Relaxed structures from a DFT study of Ru(EtCp)2 adsorbed on bare Ir(111)

They can include metastable forms and reference structures, such as a clean host or a free molecule. Learned potentials proposed many of the starting structures, and made any amorphous part.

A slab (C14H18Ir64Ru), relaxed in vdW-DF2 with the first 32 atoms held:
97
Lattice="11.2731 0 0 -5.6365 9.7628 0 0 0 32.2276" pbc="T T F"
Ir 0 1.627 5.198
Ir 2.818 1.627 5.198
Ir 5.637 1.627 5.198
Ir 8.455 1.627 5.198
Ir -1.409 4.068 5.198
Ir 1.409 4.068 5.198
Ir 4.227 4.068 5.198
Ir 7.045 4.068 5.198
Ir -2.818 6.509 5.198
Ir 0 6.509 5.198
Ir 2.818 6.509 5.198
Ir 5.637 6.509 5.198
Ir -4.227 8.949 5.198
Ir -1.409 8.949 5.198
Ir 1.409 8.949 5.198
Ir 4.227 8.949 5.198
Ir 1.409 0.814 7.499
Ir 4.227 0.814 7.499
Ir 7.045 0.814 7.499
Ir 9.864 0.814 7.499
Ir 0 3.254 7.499
Ir 2.818 3.254 7.499
Ir 5.637 3.254 7.499
Ir 8.455 3.254 7.499
Ir -1.409 5.695 7.499
Ir 1.409 5.695 7.499
Ir 4.227 5.695 7.499
Ir 7.045 5.695 7.499
Ir -2.818 8.136 7.499
Ir 0 8.136 7.499
Ir 2.818 8.136 7.499
Ir 5.637 8.136 7.499
Ir 4.239 2.441 9.749
Ir -2.802 4.877 9.743
Ir 5.635 4.877 9.744
Ir -1.405 2.441 9.76
Ir 7.065 2.43 9.758
Ir 1.407 2.454 9.757
Ir 0.023 4.891 9.78
Ir 2.81 4.909 9.798
Ir -1.373 7.3 9.798
Ir 1.417 7.322 9.767
Ir 4.217 7.319 9.766
Ir 7.035 7.317 9.769
Ir -2.832 9.748 9.759
Ir 0.016 9.746 9.755
Ir 2.804 9.757 9.78
Ir 5.603 9.754 9.778
Ir 2.817 1.638 12.009
Ir 5.627 1.621 12.005
Ir 0.029 1.667 12.004
Ir 4.311 3.986 12.008
Ir -1.421 4.077 12.001
Ir 7.062 4.072 12.008
Ir -2.803 6.51 12.021
Ir -4.255 8.97 12.031
Ir -1.459 8.993 12.003
Ir 1.366 9.016 12.043
Ir 8.474 1.671 12.124
Ir 1.433 4.083 12.117
Ir 5.763 6.444 12.058
Ir 4.236 9.014 12.087
Ir 2.951 6.375 12.341
Ir -0.098 6.577 12.282
C 2.939 7.966 13.637
H 8.446 1.681 13.739
C 1.879 5.265 13.825
C 1.654 8.392 14.139
Ru 4.837 7.538 14.223
C 0.568 7.394 14.332
C 0.708 5.962 14.386
H 2.479 4.692 14.532
H -0.875 3.405 14.649
H 1.607 9.254 14.804
H -0.288 7.795 14.868
H 4.922 4.309 15.31
H 7.375 6.25 15.312
H -4.076 8.946 15.421
H 0.687 3.253 15.451
C -0.281 3.757 15.494
C -0.138 5.288 15.487
H -1.13 5.75 15.488
C 6.526 6.814 15.668
C 6.427 8.247 15.707
C 5.302 6.248 16.149
C 5.132 8.58 16.229
C 5.023 4.766 16.301
H -0.787 3.446 16.413
H 0.338 5.592 16.432
H 4.751 9.577 16.391
C 4.437 7.352 16.486
H 5.907 4.299 16.75
H 2.875 4.868 16.731
H 3.438 7.269 16.883
H 3.639 3.352 17.206
C 3.783 4.433 17.156
H 3.891 4.81 18.176
